Relaxed structures: Fm-3m Th(111) on P42/mnm CoF2(100)

5 cells of Th(111) on 4 of CoF2(100), with [1-21] along [001]; the film is strained by +4.3% and +3.4% in the plane and +1.9% along its normal. The learned potential PET-MAD placed the film on the substrate, for up to three pairs of terminations. DFT then relaxed up to 6 Å on each side of the interface, with the rest of the substrate held and the rest of the film rigid, and the same atoms of each slab alone.

The strained slab of Fm-3m Th(111) alone (Th20), relaxed in r2SCAN+rVV10:
20
Lattice="-6.3578 0 0 -3.1789 -9.2633 0 0 0 21.6" pbc="T T F"
Th -4.483 -8.583 6.601
Th -7.668 -6.733 6.599
Th -4.484 -4.879 6.601
Th -1.307 -3.022 6.6
Th -4.489 -1.177 6.599
Th -6.622 -8.578 9.39
Th -3.442 -6.724 9.394
Th -6.622 -4.872 9.391
Th -3.443 -3.019 9.393
Th -6.62 -1.167 9.394
Th -8.775 -8.59 12.224
Th -5.596 -6.737 12.224
Th -2.417 -4.885 12.224
Th -5.596 -3.032 12.224
Th -2.417 -1.18 12.224
Th -4.536 -8.584 14.987
Th -7.715 -6.732 14.987
Th -4.536 -4.879 14.987
Th -1.357 -3.026 14.987
Th -4.536 -1.174 14.987
